Relaxed crystal structures

Ba4Cu3Ge20 (Pm-3n), relaxed in r2SCAN:
{"group": "Pm-3n", "cell": {"a": 10.687}, "sites": [["Ba", "2a", 0, 0, 0], ["Ba", "6d", 0.25, 0.5, 0], ["Cu", "6c", 0.25, 0, 0.5], ["Ge", "16i", 0.1832, 0.1832, 0.1832], ["Ge", "24k", 0, 0.3165, 0.1195]]}

Ba4Ag3Ge20 (Pm-3n), relaxed in r2SCAN:
{"group": "Pm-3n", "cell": {"a": 10.88}, "sites": [["Ba", "2a", 0, 0, 0], ["Ba", "6d", 0.25, 0.5, 0], ["Ag", "6c", 0.25, 0, 0.5], ["Ge", "16i", 0.183, 0.183, 0.183], ["Ge", "24k", 0, 0.3068, 0.1153]]}

BaGe6 (Im-3m), relaxed in r2SCAN:
{"group": "Im-3m", "cell": {"a": 7.082}, "sites": [["Ba", "2a", 0, 0, 0], ["Ge", "12d", 0.25, 0, 0.5]]}

BaAgGe5 (I-4m2), relaxed in r2SCAN:
{"group": "I-4m2", "cell": {"a": 7.436, "c": 6.456}, "sites": [["Ba", "2a", 0, 0, 0], ["Ag", "2c", 0, 0.5, 0.25], ["Ge", "2d", 0, 0.5, 0.75], ["Ge", "8i", 0.2338, 0, 0.5119]]}

BaGe6 (R-3c), relaxed in r2SCAN:
{"group": "R-3c", "cell": {"a": 10.261, "c": 11.573}, "sites": [["Ba", "6a", 0, 0, 0.25], ["Ge", "36f", 0.0321, 0.2616, 0.4926]]}

CsBa3Ge24 (Fm-3m), relaxed in r2SCAN:
{"group": "Fm-3m", "cell": {"a": 14.186}, "sites": [["Cs", "4a", 0, 0, 0], ["Ba", "4b", 0.5, 0.5, 0.5], ["Ba", "8c", 0.25, 0.25, 0.25], ["Ge", "96j", 0, 0.1254, 0.2506]]}

Ba4Ge15Si8 (Pm-3n), relaxed in r2SCAN:
{"group": "Pm-3n", "cell": {"a": 10.762}, "sites": [["Ba", "2a", 0, 0, 0], ["Ba", "6d", 0.25, 0.5, 0], ["Ge", "6c", 0.25, 0, 0.5], ["Si", "16i", 0.1873, 0.1873, 0.1873], ["Ge", "24k", 0, 0.3006, 0.1225]]}

Ba3Ge15Si8 (Pm-3n), relaxed in r2SCAN:
{"group": "Pm-3n", "cell": {"a": 10.57}, "sites": [["Ba", "6d", 0.25, 0.5, 0], ["Ge", "6c", 0.25, 0, 0.5], ["Si", "16i", 0.1862, 0.1862, 0.1862], ["Ge", "24k", 0, 0.2995, 0.1229]]}

BaGaGe5 (I-4m2), relaxed in r2SCAN:
{"group": "I-4m2", "cell": {"a": 7.074, "c": 6.985}, "sites": [["Ba", "2a", 0, 0, 0], ["Ga", "2c", 0, 0.5, 0.25], ["Ge", "2d", 0, 0.5, 0.75], ["Ge", "8i", 0.2488, 0, 0.5042]]}

BaGaGe5 (Cm), relaxed in r2SCAN:
{"group": "Cm", "cell": {"a": 9.582, "b": 7.093, "c": 7.047, "beta": 132.81}, "sites": [["Ba", "2a", 0, 0, 0], ["Ga", "2a", 0.4993, 0, 0.2476], ["Ge", "2a", 0.2509, 0, 0.7634], ["Ge", "2a", 0.5057, 0, 0.7521], ["Ge", "2a", 0.7541, 0, 0.2449], ["Ge", "4b", 0.5021, 0.2489, 0.4956]]}

BaGaGe5 (C2), relaxed in PBEsol:
{"group": "C2", "cell": {"a": 7.001, "b": 9.379, "c": 5.858, "beta": 117.07}, "sites": [["Ba", "2a", 0, 0, 0], ["Ga", "2b", 0, 0.2411, 0.5], ["Ge", "2b", 0, 0.7614, 0.5], ["Ge", "4c", 0.1309, 0.3686, 0.2348], ["Ge", "4c", 0.1382, 0.631, 0.2355]]}

BaGa2Ge4 (C2/m), relaxed in PBEsol:
{"group": "C2/m", "cell": {"a": 6.48, "b": 10.249, "c": 6.009, "beta": 121.27}, "sites": [["Ba", "2a", 0, 0, 0], ["Ga", "4h", 0, 0.2338, 0.5], ["Ge", "8j", 0.1036, 0.3792, 0.2402]]}

Ba3Ge15Si8 (P42/mmc), relaxed in r2SCAN:
{"group": "P4_2/mmc", "cell": {"a": 10.67, "c": 10.73}, "sites": [["Ba", "2c", 0, 0.5, 0], ["Ba", "4j", 0.2448, 0, 0], ["Ge", "2e", 0, 0, 0.25], ["Ge", "4k", 0.2455, 0.5, 0.5], ["Si", "16r", 0.1874, 0.6882, 0.185], ["Ge", "8o", 0, 0.8018, 0.1233], ["Ge", "8p", 0.5, 0.1189, 0.7986], ["Ge", "8q", 0.3056, 0.6208, 0]]}

Ba3Ge15Si8 (R3c), relaxed in r2SCAN:
{"group": "R3c", "cell": {"a": 15.063, "c": 18.363}, "sites": [["Ba", "18b", 0.0011, 0.2537, 0.25], ["Si", "18b", 0.0005, 0.7517, 0.2494], ["Si", "6a", 0, 0, 0.1858], ["Si", "6a", 0, 0, 0.813], ["Si", "18b", 0.1203, 0.2458, 0.0615], ["Ge", "18b", 0.8785, 0.7528, 0.9382], ["Ge", "18b", 0.8557, 0.0137, 0.1442], ["Ge", "18b", 0.1418, 0.9815, 0.8545], ["Ge", "18b", 0.9384, 0.1844, 0.0632], ["Ge", "18b", 0.0658, 0.817, 0.9393]]}

Ba3In3Ge20 (Pm-3n), relaxed in r2SCAN:
{"group": "Pm-3n", "cell": {"a": 10.95}, "sites": [["Ba", "6d", 0.25, 0.5, 0], ["In", "6c", 0.25, 0, 0.5], ["Ge", "16i", 0.1836, 0.1836, 0.1836], ["Ge", "24k", 0, 0.2976, 0.115]]}

Ba3In3Ge20 (Pm-3n), relaxed in PBEsol:
{"group": "Pm-3n", "cell": {"a": 10.909}, "sites": [["Ba", "6c", 0.25, 0, 0.5], ["In", "6d", 0.25, 0.5, 0], ["Ge", "16i", 0.1837, 0.1837, 0.1837], ["Ge", "24k", 0, 0.1148, 0.2982]]}

Ba3In3Ge20 (P42/mmc), relaxed in r2SCAN:
{"group": "P4_2/mmc", "cell": {"a": 11.074, "c": 11.005}, "sites": [["Ba", "2c", 0, 0.5, 0], ["Ba", "4j", 0.2532, 0, 0], ["In", "2e", 0, 0, 0.25], ["In", "4k", 0.2564, 0.5, 0.5], ["Ge", "16r", 0.1829, 0.685, 0.1847], ["Ge", "8o", 0, 0.7995, 0.116], ["Ge", "8p", 0.5, 0.1137, 0.8], ["Ge", "8q", 0.2973, 0.615, 0]]}
